Relaxed structures from a DFT study of interstitial H in amorphous In-Zn oxide (In:Zn = 1:1)

They can include metastable forms and reference structures, such as a clean host or a free molecule. Learned potentials proposed many of the starting structures, and made any amorphous part.

A periodic cell (HIn36O90Zn36, charge +1), relaxed in r2SCAN:
163
Lattice="12.8171 0 0 0 12.8171 0 0 0 12.8171" pbc="T T T"
O 6.569 0.824 0.127
Zn 6.826 7.297 0.143
O 0.069 1.124 0.169
In 8.067 2.422 0.2
O 1.224 5.957 0.248
In 2.039 2.139 0.318
O 11.191 6.145 0.252
O 12.7 8.93 0.352
O 4.4 10.196 0.614
O 4.132 2.487 0.695
O 9.9 3.363 0.655
O 7.454 9.03 0.882
Zn 11.395 10.248 0.875
O 0.997 11.313 1.001
In 5.412 4.453 1.087
Zn 12.752 7.116 1.083
In 6.356 10.904 1.238
In 3.09 11.77 1.294
O 2.684 7.771 1.432
Zn 2.475 4.98 1.469
O 6.709 5.995 1.475
Zn 9.495 12.645 1.509
In 10.033 5.093 1.73
Zn 1.27 9.364 1.677
O 1.283 3.487 1.793
In 5.376 1.401 1.994
O 6.749 2.942 2.001
O 11.248 11.943 1.994
In 0.255 0.177 2.208
O 8.207 11.291 2.218
O 5.043 12.248 2.32
O 2.329 0.628 2.412
In 4.096 8.789 2.396
O 9.276 6.991 2.582
In 8.584 9.106 2.607
O 10.663 9.352 2.581
O 4.015 4.651 2.705
O 8.876 1.216 2.934
O 0.265 7.834 2.912
O 2.641 10.229 2.856
O 11.526 5.157 3.24
Zn 7.593 5.996 3.187
O 5.785 9.639 3.157
O 8.754 4.42 3.423
H 4.018 2.934 3.495
O 12.29 1.66 3.573
In 0.289 3.716 3.562
In 11.161 7.511 3.62
Zn 7.801 2.732 3.658
Zn 8.224 12.432 3.85
O 4.418 2.12 3.894
In 11.317 10.892 3.872
Zn 10.429 1.436 4.093
Zn 1.645 7.38 4.131
Zn 5.119 11.307 4.109
O 0.383 11.771 4.225
Zn 2.971 0.707 4.295
O 3.636 7.675 4.406
In 4.165 5.618 4.485
O 1.882 5.44 4.612
O 6.282 6.441 4.568
Zn 6.221 8.364 4.621
Zn 1.999 10.681 4.635
O 8.175 8.997 4.661
O 10.04 12.305 4.745
O 6.748 12.029 4.93
In 10.132 4.788 5.016
Zn 0.157 0.627 5.246
O 3.593 11.785 5.204
O 7.01 2.1 5.433
O 10.505 6.765 5.411
O 11.255 9.447 5.364
O 10.111 2.734 5.541
O 1.803 1.518 5.588
O 12.531 3.847 5.553
O 1.459 8.988 5.56
Zn 5.139 2.619 5.744
Zn 7.334 10.459 5.917
O 5.596 9.48 6.092
O 4.894 4.526 6.189
In 9.506 8.426 6.311
O 8.389 4.836 6.403
In 3.269 8.224 6.521
Zn 6.908 0.341 6.567
In 1.099 5.03 6.562
In 6.723 5.974 6.652
In 10.238 12.043 6.821
O 11.884 0.571 6.861
In 8.417 2.826 6.867
In 12.639 9.306 6.928
Zn 4.55 11.253 6.947
O 8.882 10.447 7.07
O 4.404 1.476 7.151
In 11.688 2.721 7.161
O 8.765 0.629 7.366
O 2.258 6.556 7.436
O 4.949 6.975 7.36
O 7.805 7.698 7.393
In 2.33 1.617 7.576
O 6.264 11.74 7.744
O 11.013 8.174 7.829
Zn 5.872 8.747 7.845
O 3.489 9.855 7.766
O 2.278 3.794 7.923
O 12.323 4.809 8.02
In 3.937 5.141 8.086
O 11.637 10.988 8.142
O 10.026 2.991 8.4
O 0.369 2.018 8.585
O 7.182 2.484 8.607
O 0.899 8.811 8.616
Zn 7.81 11.005 8.745
Zn 5.299 1.899 8.763
O 2.064 12.69 8.862
In 11.757 6.64 9.028
In 12.656 12.739 9.044
Zn 10.764 9.598 9.301
In 9.023 1.377 9.396
O 6.784 5.849 9.355
Zn 1.89 7.205 9.403
In 2.183 10.318 9.367
O 4.816 3.734 9.534
In 8.204 7.434 9.466
In 0.762 3.805 9.643
O 6.114 8.684 9.709
O 8.835 9.55 9.715
O 9.903 6.038 9.872
Zn 10.141 4.13 10.009
O 3.524 6.134 10.01
In 6.936 3.956 10.129
O 0.558 5.923 10.211
Zn 5.306 6.919 10.15
O 8.277 12.389 10.153
O 11.017 0.651 10.274
O 5.123 0.895 10.423
O 3.799 10.994 10.421
Zn 3.348 0.033 10.481
O 11.463 8.257 10.58
O 0.464 11.136 10.563
O 8.752 2.948 10.873
O 11.826 3.702 11.038
Zn 3.591 4.303 11
O 2.169 8.529 10.97
O 2.038 3.176 11.228
Zn 6.631 12.65 11.181
Zn 0.264 9.11 11.268
Zn 9.951 12.211 11.321
In 4.945 9.658 11.362
O 8.35 7.505 11.634
Zn 10.281 7.069 11.659
In 8.388 9.627 11.799
O 6.654 10.843 11.893
Zn 5.156 2.022 11.953
Zn 12.667 5.199 11.991
O 5.089 7.663 12.023
O 6.394 3.603 12.119
Zn 0.835 12.21 12.094
In 11.167 2.091 12.22
O 2.677 0.227 12.321
In 2.966 7.076 12.281
O 10.075 10.647 12.347
O 9.546 0.806 12.687
O 3.812 5.172 12.731

A periodic cell (HIn36O90Zn36, charge +1), relaxed in HSE06:
163
Lattice="12.8171 0 0 0 12.8171 0 0 0 12.8171" pbc="T T T"
O 6.58 0.859 0.112
Zn 6.836 7.309 0.129
O 0.062 1.13 0.178
In 8.063 2.449 0.182
O 11.183 6.136 0.247
In 2.024 2.139 0.306
O 1.223 5.96 0.251
O 12.676 8.938 0.354
O 9.89 3.381 0.646
O 4.409 10.215 0.624
O 4.114 2.488 0.682
O 7.478 9.033 0.885
Zn 11.355 10.241 0.876
O 1.013 11.315 0.985
In 5.4 4.461 1.085
Zn 12.74 7.12 1.072
In 6.363 10.888 1.249
In 3.095 11.778 1.288
O 6.703 5.992 1.441
O 2.679 7.811 1.429
Zn 2.467 4.961 1.48
Zn 9.503 12.674 1.528
Zn 1.274 9.373 1.64
In 10.038 5.094 1.736
O 1.272 3.47 1.804
In 5.362 1.409 1.962
O 6.727 2.937 1.981
O 11.248 11.931 1.996
In 0.261 0.14 2.204
O 8.207 11.294 2.213
O 5.062 12.262 2.303
O 2.325 0.606 2.414
In 4.079 8.814 2.415
O 9.294 6.983 2.594
In 8.579 9.107 2.615
O 10.643 9.362 2.593
O 4.026 4.674 2.712
O 2.631 10.244 2.839
O 0.229 7.795 2.915
O 8.875 1.218 2.963
O 5.789 9.633 3.137
Zn 7.556 6.016 3.154
O 11.473 5.056 3.292
O 8.689 4.426 3.381
H 4.036 2.935 3.501
In 0.202 3.618 3.531
O 12.262 1.597 3.555
Zn 7.765 2.722 3.645
In 11.145 7.548 3.649
O 4.437 2.122 3.888
In 11.307 10.893 3.876
Zn 8.239 12.414 3.854
Zn 10.412 1.443 4.136
Zn 1.638 7.408 4.129
Zn 5.168 11.314 4.092
O 0.367 11.748 4.217
Zn 3.011 0.689 4.283
O 3.652 7.721 4.415
In 4.155 5.65 4.486
O 6.27 6.463 4.562
Zn 6.211 8.387 4.639
Zn 2.004 10.694 4.618
O 1.941 5.532 4.67
O 8.189 8.994 4.656
O 10.051 12.297 4.762
O 6.775 12.023 4.948
In 9.979 4.837 4.983
O 3.63 11.745 5.185
Zn 0.16 0.611 5.252
O 11.268 9.413 5.337
O 7.018 2.112 5.449
O 10.481 6.759 5.402
O 10.145 2.815 5.543
O 1.852 1.349 5.631
O 12.803 3.615 5.565
O 1.458 9.012 5.569
Zn 5.145 2.649 5.757
Zn 7.355 10.449 5.949
O 5.642 9.498 6.108
O 4.872 4.557 6.186
In 9.514 8.427 6.316
O 8.309 4.825 6.379
In 3.195 8.183 6.534
Zn 6.917 0.345 6.575
In 1.152 4.986 6.55
In 6.704 6.038 6.646
In 10.243 12.062 6.834
O 11.867 0.587 6.861
In 8.426 2.835 6.873
In 12.635 9.323 6.921
Zn 4.572 11.234 6.896
In 11.706 2.737 7.15
O 8.921 10.453 7.076
O 4.412 1.509 7.168
O 8.776 0.647 7.366
O 4.931 6.982 7.373
O 7.873 7.657 7.392
O 2.246 6.531 7.467
In 2.342 1.605 7.585
O 6.27 11.736 7.748
O 11.054 8.163 7.804
O 3.611 9.766 7.813
O 12.327 4.802 7.948
Zn 5.621 8.842 7.93
O 2.297 3.777 7.957
In 3.942 5.14 8.1
O 11.651 10.989 8.121
O 10.037 2.994 8.388
O 0.381 2.003 8.585
O 7.197 2.503 8.611
O 0.974 8.851 8.551
Zn 7.825 11.018 8.744
Zn 5.31 1.918 8.779
O 2.068 12.666 8.857
In 11.728 6.599 8.987
In 12.66 12.735 9.038
Zn 10.764 9.576 9.279
In 9.035 1.394 9.391
O 6.78 5.865 9.407
Zn 1.868 7.19 9.416
In 2.203 10.313 9.366
In 8.169 7.459 9.456
O 4.823 3.748 9.553
In 0.757 3.785 9.63
O 6.109 8.692 9.74
O 8.838 9.557 9.714
O 9.896 6.034 9.854
Zn 10.141 4.124 10.014
O 3.521 6.133 10.013
In 6.934 3.968 10.129
O 8.278 12.418 10.148
O 0.521 5.889 10.169
Zn 5.298 6.919 10.184
O 11.02 0.649 10.26
O 5.118 0.893 10.427
Zn 3.359 0.013 10.486
O 11.483 8.233 10.543
O 3.785 10.963 10.45
O 0.472 11.14 10.552
O 8.741 2.955 10.864
O 11.826 3.686 11.039
Zn 3.566 4.325 11.004
O 2.137 8.496 10.974
O 2.012 3.198 11.24
Zn 6.64 12.662 11.191
Zn 0.251 9.117 11.268
Zn 9.938 12.237 11.325
In 4.963 9.666 11.39
Zn 10.286 7.058 11.627
O 8.358 7.528 11.617
In 8.392 9.634 11.792
Zn 5.168 2.038 11.946
O 6.665 10.848 11.91
Zn 12.674 5.202 11.976
O 5.072 7.681 12.044
O 6.395 3.621 12.116
Zn 0.841 12.214 12.087
In 11.171 2.098 12.233
O 2.674 0.235 12.322
In 2.96 7.084 12.303
O 10.072 10.649 12.319
O 9.556 0.829 12.698
O 3.805 5.184 12.743

A periodic cell (HIn36O90Zn36, charge +1), relaxed in r2SCAN:
163
Lattice="12.8171 0 0 0 12.8171 0 0 0 12.8171" pbc="T T T"
O 6.599 0.528 0.051
O 12.767 1.159 0.106
In 1.894 2.229 0.208
O 1.284 6.003 0.187
Zn 6.863 7.306 0.163
O 11.197 6.168 0.288
O 12.7 8.954 0.364
O 4.481 10.472 0.531
In 7.957 2.14 0.625
O 4.012 2.572 0.6
O 9.725 3.32 0.666
O 7.319 9.114 0.858
Zn 11.313 10.138 0.883
O 1.186 11.407 0.931
In 5.473 4.403 0.977
In 6.404 11.399 1.018
In 3.184 12.066 1.036
Zn 0.023 7.128 1.088
O 2.744 7.986 1.211
O 6.995 5.784 1.258
Zn 2.53 4.998 1.385
Zn 1.411 9.518 1.403
Zn 9.591 12.472 1.417
In 9.797 5.111 1.604
O 1.192 3.628 1.704
O 11.355 11.886 1.913
In 0.31 0.232 2.141
O 2.341 0.91 2.088
O 6.381 2.753 2.139
In 4.222 8.995 2.076
O 8.174 11.343 2.184
O 4.935 12.482 2.325
In 4.472 1.76 2.467
O 4.107 4.967 2.511
O 9.163 7.022 2.482
In 8.452 9.167 2.578
O 10.589 9.351 2.633
O 8.777 1.312 2.747
O 0.245 7.609 2.96
O 2.533 9.933 3.007
O 11.331 5.111 3.136
Zn 7.498 6.024 3.126
O 5.726 9.689 3.203
In 0.119 3.707 3.433
O 8.596 4.417 3.402
In 11.076 7.385 3.426
O 12.251 1.668 3.511
Zn 7.607 2.75 3.664
In 11.329 10.945 3.819
Zn 8.15 12.563 3.759
Zn 1.779 8.173 3.889
Zn 10.343 1.494 3.953
Zn 5.114 11.428 4.007
O 0.424 11.861 4.094
O 4.077 2.284 4.369
In 4.208 5.539 4.447
O 6.238 6.472 4.518
O 3.476 7.501 4.582
Zn 6.061 8.384 4.619
O 8.109 8.966 4.627
Zn 2.033 10.876 4.648
O 9.991 12.395 4.593
H 2.594 3.594 4.761
O 2.255 4.519 4.755
O 6.745 12.062 4.906
In 10.039 4.828 4.951
Zn 0.144 0.64 5.194
Zn 3.342 0.776 5.282
O 10.452 6.852 5.3
O 3.684 11.72 5.329
O 10.091 2.752 5.434
O 7.005 2.073 5.459
O 12.441 3.994 5.46
O 1.444 9.216 5.628
O 11.131 9.897 5.577
O 1.673 1.533 5.83
Zn 7.332 10.443 5.775
Zn 5.221 2.711 5.869
O 5.631 9.485 6.155
O 5.001 4.59 6.256
In 9.479 8.461 6.276
O 8.387 4.84 6.377
Zn 6.972 0.291 6.592
In 1.107 4.923 6.581
In 6.722 5.989 6.603
In 3.191 8.193 6.576
In 10.248 11.95 6.678
O 11.851 0.537 6.8
In 8.437 2.821 6.831
In 11.677 2.695 7.031
In 12.612 9.412 6.957
O 8.793 10.448 7.031
Zn 4.632 11.114 7.056
O 4.283 1.5 7.19
O 8.825 0.612 7.285
O 2.218 6.484 7.376
O 4.957 6.971 7.407
O 7.82 7.65 7.405
In 2.234 1.69 7.806
O 11.003 8.208 7.774
O 6.236 11.825 7.849
Zn 5.912 8.675 7.865
O 3.504 9.769 7.858
O 2.271 3.822 8.042
O 12.306 4.818 7.999
In 3.968 5.152 8.112
O 11.584 11.021 8.198
O 10.056 3.001 8.286
O 0.248 2.048 8.609
O 7.198 2.456 8.586
O 0.887 8.77 8.581
Zn 7.814 10.967 8.705
Zn 5.316 1.904 8.754
O 1.99 12.674 8.879
In 11.77 6.699 8.975
In 12.592 12.74 9.031
In 9.096 1.363 9.31
Zn 10.725 9.614 9.294
Zn 1.87 7.189 9.377
In 2.152 10.275 9.412
O 4.859 3.736 9.536
In 8.218 7.386 9.486
In 0.649 3.86 9.649
O 6.838 5.781 9.556
O 6.144 8.621 9.727
O 8.82 9.516 9.7
O 9.944 6.069 9.836
Zn 10.149 4.164 9.885
O 3.522 6.18 9.999
O 8.361 12.365 10.047
In 7.011 3.836 10.234
O 0.513 5.976 10.206
Zn 5.35 6.861 10.222
O 11.011 0.65 10.288
Zn 3.376 0.037 10.362
O 5.134 0.901 10.414
O 3.775 10.992 10.433
O 11.443 8.293 10.568
O 0.423 11.112 10.573
O 8.915 2.911 10.773
O 2.129 8.55 10.935
Zn 6.678 12.64 10.944
Zn 3.606 4.237 10.957
O 11.779 3.765 11.059
O 1.965 3.262 11.171
Zn 0.232 9.122 11.256
In 5 9.672 11.292
Zn 9.932 12.193 11.295
Zn 10.323 7.063 11.65
O 8.401 7.5 11.666
O 6.688 10.849 11.717
In 8.362 9.599 11.789
Zn 12.659 5.227 12.016
Zn 0.762 12.303 12.022
O 2.602 0.364 12.108
Zn 5.186 1.786 12.136
In 10.971 2.151 12.137
O 5.104 7.725 12.076
O 6.503 3.319 12.198
In 2.995 7.055 12.161
O 9.983 10.682 12.431
O 3.898 5.184 12.613
O 9.492 0.75 12.692

A periodic cell (HIn36O90Zn36, charge +1), relaxed in HSE06:
163
Lattice="12.8171 0 0 0 12.8171 0 0 0 12.8171" pbc="T T T"
O 6.617 0.553 0.029
O 12.775 1.157 0.12
In 1.89 2.232 0.225
O 1.284 6.019 0.19
Zn 6.876 7.328 0.154
O 11.194 6.161 0.273
O 12.684 8.975 0.372
In 7.953 2.192 0.542
O 4.505 10.516 0.536
O 4.005 2.572 0.606
O 9.725 3.336 0.646
O 7.359 9.126 0.854
Zn 11.28 10.155 0.891
O 1.218 11.421 0.935
In 5.457 4.418 0.977
In 6.429 11.441 1.006
In 3.2 12.102 1.023
Zn 0.01 7.142 1.077
O 2.757 8.02 1.192
O 6.938 5.815 1.259
Zn 2.523 4.999 1.396
Zn 1.412 9.53 1.385
Zn 9.606 12.582 1.494
In 9.835 5.104 1.616
O 1.182 3.628 1.721
O 11.354 11.891 1.929
In 0.319 0.217 2.148
O 2.337 0.914 2.079
O 6.4 2.752 2.096
In 4.212 9.041 2.057
O 8.181 11.363 2.17
O 4.947 12.505 2.311
In 4.493 1.775 2.458
O 4.107 4.954 2.527
O 9.185 7.01 2.47
In 8.463 9.182 2.575
O 10.585 9.356 2.645
O 8.812 1.304 2.779
O 0.221 7.582 2.964
O 2.516 9.909 3.011
Zn 7.489 6.031 3.103
O 11.319 5.078 3.169
O 5.712 9.679 3.194
In 0.096 3.678 3.436
O 8.581 4.42 3.373
In 11.065 7.39 3.439
O 12.249 1.649 3.504
Zn 7.611 2.736 3.635
In 11.333 10.941 3.83
Zn 8.171 12.545 3.776
Zn 1.761 8.172 3.886
Zn 10.354 1.495 4.012
Zn 5.147 11.435 3.99
O 0.419 11.854 4.092
O 4.115 2.265 4.356
In 4.21 5.557 4.453
O 6.231 6.486 4.511
O 3.426 7.478 4.633
Zn 6.07 8.399 4.623
O 8.128 8.97 4.61
Zn 2.038 10.876 4.637
O 10.01 12.381 4.615
H 2.634 3.599 4.756
O 2.303 4.519 4.786
In 9.963 4.843 4.936
O 6.766 12.05 4.916
Zn 0.148 0.639 5.195
Zn 3.381 0.778 5.295
O 10.425 6.839 5.29
O 3.701 11.71 5.306
O 7.019 2.079 5.455
O 10.09 2.794 5.454
O 12.524 3.896 5.47
O 1.434 9.232 5.633
O 11.145 9.858 5.559
O 1.697 1.472 5.842
Zn 7.356 10.429 5.798
Zn 5.234 2.731 5.865
O 5.675 9.486 6.16
O 5.002 4.607 6.258
In 9.485 8.454 6.278
O 8.333 4.835 6.354
Zn 6.987 0.294 6.594
In 1.131 4.864 6.589
In 6.706 6.032 6.595
In 3.091 8.164 6.603
In 10.255 11.966 6.694
O 11.839 0.555 6.794
In 8.426 2.835 6.839
In 11.663 2.702 7.05
In 12.606 9.419 6.955
O 8.835 10.452 7.031
Zn 4.65 11.102 6.997
O 4.281 1.516 7.188
O 8.835 0.623 7.294
O 2.193 6.441 7.396
O 4.934 6.954 7.416
O 7.86 7.624 7.398
In 2.229 1.673 7.801
O 11.039 8.182 7.755
O 6.244 11.813 7.837
Zn 5.703 8.717 7.919
O 3.608 9.696 7.885
O 12.305 4.782 7.982
O 2.274 3.795 8.068
In 3.963 5.144 8.115
O 11.597 11.02 8.189
O 10.038 3.007 8.296
O 0.978 8.792 8.502
O 0.249 2.027 8.611
O 7.187 2.465 8.578
Zn 7.83 10.972 8.695
Zn 5.303 1.914 8.76
O 1.995 12.669 8.875
In 11.728 6.643 8.951
In 12.599 12.727 9.04
In 9.093 1.375 9.312
Zn 10.72 9.583 9.275
Zn 1.834 7.161 9.393
In 2.185 10.237 9.419
O 4.843 3.744 9.543
In 8.18 7.403 9.472
In 0.631 3.83 9.65
O 6.828 5.792 9.6
O 6.135 8.623 9.744
O 8.817 9.514 9.692
O 9.915 6.059 9.824
Zn 10.124 4.15 9.922
O 3.51 6.175 10.003
O 8.361 12.385 10.041
In 6.982 3.844 10.217
O 0.474 5.942 10.179
Zn 5.335 6.862 10.247
O 11.016 0.655 10.286
Zn 3.375 0.012 10.361
O 5.121 0.899 10.412
O 11.463 8.261 10.531
O 3.769 10.961 10.459
O 0.45 11.112 10.565
O 8.859 2.906 10.774
O 2.094 8.522 10.928
Zn 6.676 12.648 10.931
Zn 3.569 4.258 10.958
O 11.767 3.746 11.066
O 1.926 3.288 11.204
Zn 0.21 9.132 11.263
In 5.032 9.683 11.313
Zn 9.915 12.217 11.307
Zn 10.315 7.054 11.624
O 8.401 7.522 11.646
O 6.707 10.859 11.725
In 8.377 9.608 11.779
Zn 12.667 5.228 12.008
Zn 0.787 12.299 12.025
O 2.612 0.38 12.106
Zn 5.181 1.796 12.132
O 5.089 7.749 12.089
In 11.002 2.138 12.155
O 6.476 3.346 12.182
In 2.99 7.064 12.17
O 10.027 10.65 12.354
O 3.888 5.197 12.62
O 9.506 0.772 12.705

A periodic cell (HIn36O90Zn36, charge +1), relaxed in r2SCAN:
163
Lattice="12.8171 0 0 0 12.8171 0 0 0 12.8171" pbc="T T T"
O 12.787 1.19 0.05
In 1.967 2.052 0.008
O 6.658 0.529 0.06
Zn 6.846 7.353 0.128
O 1.227 5.892 0.306
O 11.196 6.152 0.268
O 12.697 8.915 0.354
O 4.464 10.39 0.532
O 4 2.536 0.557
In 8.014 2.14 0.691
O 9.783 3.347 0.708
O 7.345 9.141 0.804
Zn 11.371 10.179 0.859
In 5.477 4.395 1.001
O 0.996 11.374 0.95
In 6.342 11.379 0.984
Zn 12.764 7.104 1.121
In 3.062 11.881 1.223
Zn 9.529 12.298 1.228
O 6.879 5.876 1.277
Zn 2.557 4.973 1.407
O 2.678 7.891 1.363
Zn 1.273 9.44 1.643
In 9.892 5.136 1.67
O 11.277 11.937 1.912
O 2.275 0.951 2.039
O 1.373 3.436 1.978
In 0.228 0.253 2.117
O 6.367 2.743 2.133
In 4.162 8.952 2.177
O 8.111 11.37 2.165
H 1.86 2.654 2.337
O 4.914 12.457 2.292
In 4.49 1.717 2.431
O 10.494 9.432 2.536
O 4.061 4.734 2.588
O 9.209 7.013 2.561
In 8.38 9.189 2.571
O 8.76 1.398 2.811
O 2.665 10.319 2.787
O 0.186 7.871 2.913
Zn 7.473 6.073 3.093
O 5.792 9.645 3.148
O 8.53 4.423 3.335
O 11.381 5.115 3.271
O 12.272 1.72 3.515
In 11.05 7.65 3.604
Zn 7.54 2.755 3.694
In 0.154 3.836 3.674
Zn 8.181 12.591 3.718
In 11.287 10.962 3.805
Zn 10.363 1.572 3.932
Zn 5.168 11.384 3.954
Zn 1.618 7.491 4.113
O 0.376 11.826 4.071
O 4.069 2.086 4.359
In 4.061 5.58 4.418
O 3.607 7.655 4.446
O 1.735 5.496 4.533
O 6.195 6.452 4.486
Zn 6.052 8.371 4.607
O 8.11 8.958 4.63
Zn 2.001 10.772 4.581
O 10.005 12.42 4.62
In 9.835 4.911 4.904
O 6.776 12.072 4.874
Zn 0.139 0.693 5.17
Zn 3.453 0.57 5.278
O 11.225 9.47 5.262
O 3.756 11.498 5.279
O 10.181 2.897 5.437
O 10.424 6.806 5.369
O 6.959 2.131 5.493
O 1.453 9.059 5.521
O 0.312 3.343 5.661
Zn 5.122 2.741 5.83
Zn 7.341 10.46 5.775
O 1.766 0.712 6.064
O 4.829 4.62 6.185
O 5.679 9.431 6.182
In 9.457 8.455 6.296
O 8.268 4.834 6.359
In 6.649 6.017 6.549
In 3.259 8.223 6.508
Zn 6.904 0.334 6.55
In 1.183 5.015 6.55
In 10.211 12.092 6.707
O 11.812 0.615 6.817
In 8.441 2.838 6.839
In 12.624 9.356 6.849
O 8.873 10.483 6.976
Zn 4.654 11.064 7.037
In 11.702 2.753 7.081
O 4.331 1.518 7.213
O 8.765 0.686 7.279
O 2.303 6.547 7.426
O 4.983 6.969 7.434
O 7.82 7.636 7.416
In 2.258 1.665 7.78
O 11.002 8.234 7.757
O 3.474 9.765 7.825
O 6.28 11.784 7.782
O 12.327 4.909 7.872
Zn 5.954 8.668 7.906
O 2.303 3.826 8.016
O 11.629 11.007 8.038
In 3.975 5.166 8.147
O 10.05 3.053 8.291
O 0.292 2.069 8.621
O 7.223 2.498 8.636
O 0.851 8.771 8.555
Zn 7.845 10.975 8.674
Zn 5.333 1.944 8.782
In 11.796 6.736 8.951
O 1.993 12.682 8.977
In 12.617 12.751 8.951
Zn 10.78 9.64 9.238
In 9.093 1.408 9.325
Zn 1.909 7.224 9.372
In 2.115 10.303 9.358
In 8.23 7.394 9.493
O 4.886 3.761 9.569
In 0.694 3.884 9.599
O 6.858 5.8 9.644
O 8.863 9.548 9.67
O 9.973 6.097 9.823
O 6.175 8.609 9.764
Zn 10.158 4.202 9.896
O 3.525 6.17 10.045
O 8.379 12.38 10.015
O 11.023 0.649 10.204
O 0.533 5.97 10.186
In 7.04 3.859 10.284
Zn 5.348 6.86 10.266
O 3.801 10.932 10.329
O 5.154 0.9 10.426
Zn 3.429 12.793 10.395
O 0.356 11.068 10.526
O 11.449 8.311 10.551
O 8.965 2.938 10.809
Zn 6.712 12.649 10.944
O 11.812 3.772 11.011
Zn 3.634 4.277 10.985
O 2.121 8.521 10.955
O 2.002 3.265 11.138
Zn 9.979 12.214 11.23
Zn 0.242 9.114 11.264
In 4.974 9.664 11.315
Zn 10.334 7.092 11.641
O 8.422 7.534 11.661
O 6.673 10.857 11.686
In 8.373 9.637 11.753
Zn 12.652 5.248 11.967
Zn 0.751 12.192 12.01
O 2.619 0.154 12.15
In 10.978 2.188 12.122
O 5.058 7.717 12.093
Zn 5.262 1.775 12.154
O 6.543 3.332 12.243
In 2.954 7.076 12.247
O 9.969 10.758 12.449
O 9.515 0.776 12.658
O 3.877 5.197 12.673

A periodic cell (HIn36O90Zn36, charge +1), relaxed in HSE06:
163
Lattice="12.8171 0 0 0 12.8171 0 0 0 12.8171" pbc="T T T"
In 1.966 2.044 0
O 6.679 0.55 0.051
O 12.787 1.203 0.058
Zn 6.856 7.371 0.121
O 1.245 5.907 0.307
O 11.209 6.144 0.267
O 12.687 8.93 0.366
O 4.485 10.451 0.504
O 3.991 2.534 0.56
In 8.018 2.164 0.684
O 9.776 3.366 0.7
O 7.359 9.158 0.805
Zn 11.343 10.174 0.869
O 1.014 11.391 0.95
In 5.475 4.411 1.007
In 6.356 11.424 0.964
Zn 12.773 7.11 1.123
In 3.066 11.914 1.222
Zn 9.545 12.317 1.236
O 6.817 5.92 1.295
O 2.694 7.933 1.34
Zn 2.561 4.95 1.399
Zn 1.292 9.459 1.615
In 9.938 5.128 1.693
O 11.287 11.933 1.924
O 2.26 0.965 2.025
O 1.365 3.439 1.999
In 0.228 0.252 2.116
O 6.373 2.754 2.12
In 4.184 9.009 2.087
O 8.105 11.385 2.149
H 1.843 2.64 2.322
O 4.918 12.481 2.275
In 4.501 1.736 2.425
O 9.238 7.006 2.538
O 4.061 4.733 2.597
In 8.369 9.208 2.572
O 10.473 9.449 2.553
O 8.769 1.401 2.814
O 2.689 10.337 2.762
O 0.163 7.836 2.931
Zn 7.488 6.08 3.082
O 5.771 9.633 3.14
O 8.538 4.432 3.334
O 11.38 5.057 3.294
O 12.278 1.704 3.52
In 11.03 7.673 3.61
Zn 7.549 2.76 3.688
In 0.161 3.814 3.695
Zn 8.197 12.588 3.716
In 11.292 10.962 3.814
Zn 10.369 1.575 3.947
Zn 5.178 11.394 3.937
Zn 1.602 7.471 4.137
O 0.379 11.809 4.068
O 4.104 2.059 4.349
In 4.051 5.57 4.424
O 6.195 6.449 4.48
O 3.591 7.619 4.52
O 1.724 5.475 4.561
Zn 5.99 8.362 4.598
O 8.108 8.944 4.614
Zn 2.017 10.75 4.565
O 10.018 12.41 4.63
In 9.829 4.904 4.907
O 6.793 12.057 4.866
Zn 0.14 0.666 5.174
Zn 3.452 0.573 5.293
O 10.389 6.805 5.345
O 11.226 9.463 5.258
O 3.765 11.503 5.265
O 10.172 2.9 5.45
O 6.97 2.133 5.498
O 1.442 9.058 5.529
O 0.291 3.343 5.676
Zn 5.125 2.735 5.832
Zn 7.346 10.437 5.766
O 1.767 0.746 6.058
O 4.814 4.616 6.177
O 5.698 9.415 6.186
O 8.251 4.825 6.349
In 9.448 8.445 6.295
Zn 6.928 0.32 6.54
In 6.647 6.019 6.521
In 3.216 8.199 6.541
In 1.179 4.994 6.567
In 10.211 12.091 6.711
O 11.809 0.607 6.822
In 8.436 2.842 6.846
In 12.613 9.351 6.846
O 8.888 10.476 6.964
Zn 4.665 11.033 7.009
In 11.695 2.737 7.085
O 4.313 1.539 7.229
O 8.779 0.687 7.286
O 2.299 6.521 7.441
O 7.831 7.612 7.426
O 4.996 6.929 7.451
O 11.012 8.212 7.739
In 2.245 1.666 7.781
O 3.49 9.741 7.828
O 6.289 11.768 7.764
O 12.323 4.906 7.871
Zn 5.943 8.632 7.904
O 2.296 3.819 8.032
O 11.632 11.001 8.026
In 3.971 5.154 8.148
O 10.049 3.053 8.286
O 0.871 8.776 8.524
O 0.285 2.068 8.619
O 7.224 2.506 8.64
Zn 7.862 10.985 8.665
Zn 5.329 1.956 8.792
In 11.774 6.714 8.945
In 12.615 12.743 8.946
O 1.979 12.691 8.971
Zn 10.776 9.615 9.22
In 9.102 1.419 9.322
Zn 1.889 7.2 9.384
In 2.116 10.274 9.356
In 8.22 7.395 9.506
O 4.889 3.775 9.574
In 0.681 3.869 9.602
O 6.874 5.809 9.736
O 8.862 9.548 9.673
O 9.963 6.093 9.822
O 6.173 8.609 9.766
Zn 10.161 4.193 9.903
O 3.525 6.164 10.044
O 8.378 12.403 10.008
O 11.026 0.643 10.187
O 0.508 5.948 10.171
In 7.038 3.858 10.289
Zn 5.339 6.864 10.279
O 3.777 10.908 10.339
O 5.141 0.902 10.432
Zn 3.425 12.774 10.389
O 11.456 8.292 10.534
O 0.373 11.062 10.52
O 8.952 2.939 10.799
Zn 6.713 12.665 10.935
O 11.812 3.761 11.023
Zn 3.617 4.291 10.985
O 2.099 8.493 10.952
O 1.983 3.281 11.156
Zn 9.962 12.243 11.235
Zn 0.232 9.11 11.268
In 5.001 9.681 11.299
Zn 10.335 7.082 11.639
O 8.437 7.563 11.664
O 6.688 10.869 11.681
In 8.38 9.651 11.752
Zn 12.668 5.252 11.968
Zn 0.768 12.186 12.006
O 2.623 0.163 12.146
In 10.989 2.199 12.144
O 5.045 7.756 12.101
Zn 5.271 1.789 12.158
O 6.543 3.347 12.249
In 2.959 7.082 12.251
O 9.965 10.771 12.442
O 9.529 0.801 12.669
O 3.885 5.207 12.676
